Relaxed surfaces of TbFe2B2 (I4/mmm)

Miller indices refer to the conventional cell with roughly a = 3.5 Å, c = 10.0 Å. A slab's termination, or an adsorbate's site, needn't be the most stable one. Unless it was free, the lattice is the bulk crystal's, which may come from another functional.

A (100) slab (10 B, 10 Fe and 5 Tb atoms, net moment 15.1 μB), relaxed in r2SCAN:
25
Lattice="3.4632 0 0 0 10.0181 0 0 0 22.3063" pbc="T T F"
Tb 0 0 7.789
Fe 1.732 2.453 7.842
B 0 3.316 7.757
B 0 6.702 7.757
Fe 1.732 7.565 7.842
Tb 1.732 5.009 9.189
B 1.732 1.292 9.504
B 1.732 8.726 9.504
Fe 0 2.487 9.575
Fe 0 7.531 9.575
Tb 0 0 11.153
Fe 1.732 2.611 11.153
B 0 4.03 11.153
B 0 5.988 11.153
Fe 1.732 7.407 11.153
Fe 0 2.487 12.731
Fe 0 7.531 12.731
B 1.732 1.292 12.803
B 1.732 8.726 12.803
Tb 1.732 5.009 13.118
Tb 0 0 14.517
Fe 1.732 2.453 14.465
B 0 3.316 14.55
B 0 6.702 14.55
Fe 1.732 7.565 14.465

A (100) slab with F added as an adsorbate (20 B, 1 F, 20 Fe and 10 Tb atoms, net moment 30.9 μB), relaxed in r2SCAN with the first 30 atoms held:
51
Lattice="6.9263 0 0 0 10.0181 0 0 0 22.3063" pbc="T T F"
Tb 0 0 6.539
Tb 3.463 0 6.539
B 0 3.316 6.507
B 3.463 3.316 6.507
B 0 6.702 6.507
B 3.463 6.702 6.507
Fe 1.732 2.453 6.592
Fe 5.195 2.453 6.592
Fe 1.732 7.565 6.592
Fe 5.195 7.565 6.592
Tb 1.732 5.009 7.939
Tb 5.195 5.009 7.939
B 1.732 1.292 8.254
B 5.195 1.292 8.254
Fe 0 2.487 8.325
Fe 3.463 2.487 8.325
Fe 0 7.531 8.325
Fe 3.463 7.531 8.325
B 1.732 8.726 8.254
B 5.195 8.726 8.254
Tb 0 0 9.903
Tb 3.463 0 9.903
Fe 1.732 2.611 9.903
Fe 5.195 2.611 9.903
B 0 4.03 9.903
B 3.463 4.03 9.903
B 0 5.988 9.903
B 3.463 5.988 9.903
Fe 1.732 7.407 9.903
Fe 5.195 7.407 9.903
B 1.731 1.294 11.548
Fe 0.026 2.486 11.499
Fe 3.437 2.486 11.5
Fe 3.469 7.531 11.48
Fe 6.92 7.531 11.479
B 5.195 1.311 11.557
B 1.731 8.732 11.554
B 5.195 8.715 11.552
Tb 1.732 5.018 11.84
Tb 5.195 5.009 11.841
Fe 5.195 2.479 13.206
Fe 1.732 7.5 13.171
Fe 5.194 7.571 13.22
Fe 1.732 2.434 13.326
B 0.009 3.35 13.265
B 3.456 3.353 13.265
B 3.483 6.689 13.299
B 6.907 6.692 13.298
Tb 0.013 10.006 13.306
Tb 3.452 10.007 13.307
F 1.733 0.742 14.601

A (100) slab with F added as an adsorbate (20 B, 1 F, 20 Fe and 10 Tb atoms, net moment 29.9 μB), relaxed in r2SCAN with the first 30 atoms held:
51
Lattice="6.9263 0 0 0 10.0181 0 0 0 22.3063" pbc="T T F"
Tb 0 0 6.539
Tb 3.463 0 6.539
B 0 3.316 6.507
B 3.463 3.316 6.507
B 0 6.702 6.507
B 3.463 6.702 6.507
Fe 1.732 2.453 6.592
Fe 5.195 2.453 6.592
Fe 1.732 7.565 6.592
Fe 5.195 7.565 6.592
Tb 1.732 5.009 7.939
Tb 5.195 5.009 7.939
B 1.732 1.292 8.254
B 5.195 1.292 8.254
Fe 0 2.487 8.325
Fe 3.463 2.487 8.325
Fe 0 7.531 8.325
Fe 3.463 7.531 8.325
B 1.732 8.726 8.254
B 5.195 8.726 8.254
Tb 0 0 9.903
Tb 3.463 0 9.903
Fe 1.732 2.611 9.903
Fe 5.195 2.611 9.903
B 0 4.03 9.903
B 3.463 4.03 9.903
B 0 5.988 9.903
B 3.463 5.988 9.903
Fe 1.732 7.407 9.903
Fe 5.195 7.407 9.903
Fe 0.014 2.481 11.473
Fe 3.449 2.481 11.473
Fe 0.014 7.537 11.473
Fe 3.449 7.537 11.473
B 1.732 1.252 11.556
B 5.195 1.297 11.55
B 5.195 8.722 11.55
B 1.732 8.766 11.556
Tb 1.732 5.009 11.841
Tb 5.195 5.009 11.854
Fe 5.195 2.546 13.147
Fe 5.195 7.472 13.147
Fe 1.732 2.428 13.2
Fe 1.732 7.59 13.2
B 0.035 3.323 13.283
B 3.428 3.323 13.283
B 0.035 6.695 13.283
B 3.428 6.695 13.283
Tb 3.511 0 13.372
Tb 6.879 0 13.372
F 5.195 0 14.8
